Relaxed structures: Ba2Au6Tl5In

In Ba2Au6Tl5In, every In atom was replaced by Mg, Al or Pb. Each began in the structure of Ba2Au6Tl5In, and the atoms and the lattice relaxed within its symmetry.

Ba2Au6Tl5In (Pm), relaxed in r2SCAN+D4:
{"group": "Pm", "cell": {"a": 8.104, "b": 4.72, "c": 9.404, "beta": 90.47}, "sites": [["Au", "1a", 0.2352, 0, 0.9212], ["Au", "1a", 0.4899, 0, 0.4484], ["Au", "1a", 0.7665, 0, 0.9131], ["Au", "1b", 0.0091, 0.5, 0.5367], ["Au", "1b", 0.2584, 0.5, 0.0973], ["Au", "1b", 0.7381, 0.5, 0.0814], ["Ba", "1a", 0.9979, 0, 0.2324], ["Ba", "1b", 0.4994, 0.5, 0.773], ["In", "1b", 0.3069, 0.5, 0.3868], ["Tl", "1a", 0.1985, 0, 0.6205], ["Tl", "1a", 0.5022, 0, 0.1363], ["Tl", "1a", 0.8008, 0, 0.6131], ["Tl", "1b", 0.0016, 0.5, 0.8584], ["Tl", "1b", 0.6955, 0.5, 0.3815]]}

Ba2Au6MgTl5 (Pm), relaxed in PBEsol:
{"group": "Pm", "cell": {"a": 8.112, "b": 4.63, "c": 9.25, "beta": 90.64}, "sites": [["Au", "1a", 0.2219, 0, 0.0846], ["Au", "1a", 0.5012, 0, 0.5437], ["Au", "1a", 0.762, 0, 0.0808], ["Au", "1b", 0.0184, 0.5, 0.476], ["Au", "1b", 0.261, 0.5, 0.9042], ["Au", "1b", 0.7257, 0.5, 0.9145], ["Ba", "1a", 0.9947, 0, 0.771], ["Ba", "1b", 0.4967, 0.5, 0.2226], ["Mg", "1b", 0.3217, 0.5, 0.6167], ["Tl", "1a", 0.2026, 0, 0.3898], ["Tl", "1a", 0.4874, 0, 0.8587], ["Tl", "1a", 0.8095, 0, 0.3815], ["Tl", "1b", 0.7002, 0.5, 0.6119], ["Tl", "1b", 0.9968, 0.5, 0.1441]]}

Ba2Au6AlTl5 (Pm), relaxed in PBEsol:
{"group": "Pm", "cell": {"a": 7.917, "b": 4.642, "c": 9.293, "beta": 91.46}, "sites": [["Al", "1b", 0.3088, 0.5, 0.3885], ["Au", "1a", 0.2282, 0, 0.9276], ["Au", "1a", 0.4688, 0, 0.4375], ["Au", "1a", 0.7766, 0, 0.9109], ["Au", "1b", 0.023, 0.5, 0.5236], ["Au", "1b", 0.2637, 0.5, 0.1159], ["Au", "1b", 0.7371, 0.5, 0.0805], ["Ba", "1a", 0.0007, 0, 0.237], ["Ba", "1b", 0.4978, 0.5, 0.7752], ["Tl", "1a", 0.1982, 0, 0.6245], ["Tl", "1a", 0.5081, 0, 0.1314], ["Tl", "1a", 0.7975, 0, 0.608], ["Tl", "1b", 0.0046, 0.5, 0.8574], ["Tl", "1b", 0.687, 0.5, 0.3818]]}

Ba2Au6AlTl5 (Pm), relaxed in r2SCAN+D4:
{"group": "Pm", "cell": {"a": 8.016, "b": 4.679, "c": 9.369, "beta": 91.61}, "sites": [["Al", "1b", 0.3089, 0.5, 0.39], ["Au", "1a", 0.2346, 0, 0.9274], ["Au", "1a", 0.4644, 0, 0.4371], ["Au", "1a", 0.7722, 0, 0.908], ["Au", "1b", 0.0257, 0.5, 0.521], ["Au", "1b", 0.2612, 0.5, 0.1205], ["Au", "1b", 0.7398, 0.5, 0.0815], ["Ba", "1a", 0.9997, 0, 0.2364], ["Ba", "1b", 0.4983, 0.5, 0.7739], ["Tl", "1a", 0.1966, 0, 0.6246], ["Tl", "1a", 0.5101, 0, 0.1325], ["Tl", "1a", 0.7984, 0, 0.6058], ["Tl", "1b", 0.0053, 0.5, 0.8585], ["Tl", "1b", 0.6847, 0.5, 0.3828]]}

Ba2Au6Tl5Pb (Pm), relaxed in r2SCAN:
{"group": "Pm", "cell": {"a": 8.236, "b": 4.754, "c": 9.517, "beta": 90.38}, "sites": [["Au", "1a", 0.2386, 0, 0.9207], ["Au", "1a", 0.499, 0, 0.4519], ["Au", "1a", 0.7625, 0, 0.9133], ["Au", "1b", 0.2625, 0.5, 0.0873], ["Au", "1b", 0.7373, 0.5, 0.0798], ["Au", "1b", 0.9992, 0.5, 0.5466], ["Ba", "1a", 0.9977, 0, 0.2256], ["Ba", "1b", 0.5002, 0.5, 0.7719], ["Pb", "1b", 0.3017, 0.5, 0.3867], ["Tl", "1a", 0.1973, 0, 0.6227], ["Tl", "1a", 0.5025, 0, 0.1368], ["Tl", "1a", 0.8008, 0, 0.6156], ["Tl", "1b", 0.0009, 0.5, 0.8625], ["Tl", "1b", 0.6999, 0.5, 0.3786]]}

Ba2Au6Tl5Pb (Pm), relaxed in PBEsol:
{"group": "Pm", "cell": {"a": 7.992, "b": 4.726, "c": 9.411, "beta": 90.15}, "sites": [["Au", "1a", 0.231, 0, 0.9212], ["Au", "1a", 0.5003, 0, 0.449], ["Au", "1a", 0.7689, 0, 0.9164], ["Au", "1b", 0.2692, 0.5, 0.0834], ["Au", "1b", 0.7289, 0.5, 0.0787], ["Au", "1b", 0.9991, 0.5, 0.5516], ["Ba", "1a", 0.9975, 0, 0.2267], ["Ba", "1b", 0.5002, 0.5, 0.7695], ["Pb", "1b", 0.3012, 0.5, 0.3842], ["Tl", "1a", 0.1989, 0, 0.623], ["Tl", "1a", 0.5013, 0, 0.1357], ["Tl", "1a", 0.7998, 0, 0.6181], ["Tl", "1b", 0.0002, 0.5, 0.8642], ["Tl", "1b", 0.7034, 0.5, 0.3782]]}
